Relaxed structures from a DFT study of the aqueous cleavage of the Si-Ge bond of SiH2F-GeH3 (a cluster model of SiGe) by OH⁻; 3 further explicit waters

They can include metastable forms and fragments. Learned potentials proposed many of the starting structures.

The reactants' complex (1 F, 1 Ge, 12 H, 4 O and 1 Si atoms, charge -1, singlet), relaxed in B3LYP-D4 in a continuum of water:
19
pbc="F F F"
F 1.14 1.836 0.024
Si 1.174 1.053 1.468
Ge -1.057 0.737 2.26
O 2.148 0.302 -2.347
O -1.78 0.714 -1.616
O -0.045 -2.589 0.213
O 0.012 -1.153 -1.963
H 1.904 -0.213 1.23
H 1.958 1.926 2.374
H -1.836 -0.258 1.382
H -0.987 0.186 3.697
H -1.803 2.084 2.276
H 2.029 1.009 -1.695
H -1.098 -0.029 -1.755
H -2.163 0.536 -0.745
H -0.031 -2.035 -0.642
H -0.67 -2.128 0.791
H 1.326 -0.282 -2.223
H -0.22 -1.696 -2.73

The products' complex (1 F, 1 Ge, 12 H, 4 O and 1 Si atoms, charge -1, singlet), relaxed in B3LYP-D4 in a continuum of water:
19
pbc="F F F"
F -2.802 0.857 0.071
Si -1.629 2.014 0.021
Ge -0.535 -1.908 -1.397
O 0.036 -0.569 2.248
O 1.92 1.06 -0.735
O -0.269 1.504 0.651
O 2.71 -0.666 1.349
H -1.541 2.35 -1.427
H -2.26 3.146 0.756
H -0.746 -0.528 -2.042
H -1.406 -2.03 -0.135
H -0.941 -3.005 -2.399
H -0.136 0.22 1.647
H 1.667 0.504 -1.487
H 2.558 -0.081 0.573
H -0.438 -1.302 1.828
H 1.055 1.244 -0.25
H 1.813 -0.726 1.747
H 0.945 -2.084 -1.021

An intermediate (1 F, 1 Ge, 12 H, 4 O and 1 Si atoms, charge -1, singlet), relaxed in B3LYP-D4 in a continuum of water:
19
pbc="F F F"
F -2.297 0.454 -1.006
Si -1.543 -0.339 0.485
Ge -0.216 -1.631 -1.056
O -0.732 -0.978 1.967
O -0.455 2.266 -1.955
O 1.802 -0.12 1.664
O 1.789 1.838 -0.288
H -2.891 -0.874 0.83
H -1.159 1.03 0.913
H 0.579 -2.788 -0.389
H 0.843 -0.784 -1.808
H -1.066 -2.293 -2.174
H -0.776 -1.941 2.066
H -1.145 1.638 -1.652
H 0.309 2.098 -1.36
H 0.889 -0.49 1.825
H 2.319 -0.871 1.333
H 1.989 2.652 0.197
H 1.762 1.133 0.406

An intermediate (1 F, 1 Ge, 12 H, 4 O and 1 Si atoms, charge -1, singlet), relaxed in B3LYP-D4 in a continuum of water:
19
pbc="F F F"
F 1.413 1.735 -1.438
Si 0.46 2.538 -0.376
Ge -2.15 -0.966 -0.883
O 1.885 -1.809 1.001
O 0.824 2.094 1.138
O -0.023 -0.194 2.094
O 1.17 -1.203 -1.572
H 0.802 3.962 -0.544
H -0.921 2.198 -0.767
H -3.295 -2.088 -0.842
H -3.134 0.196 -1.379
H -2.335 -0.589 0.674
H 1.758 -2.761 1.129
H 0.485 1.218 1.513
H 1.671 -1.646 0.046
H 0.642 -0.843 1.747
H -0.847 -0.399 1.608
H 1.417 -0.269 -1.684
H 0.179 -1.172 -1.465
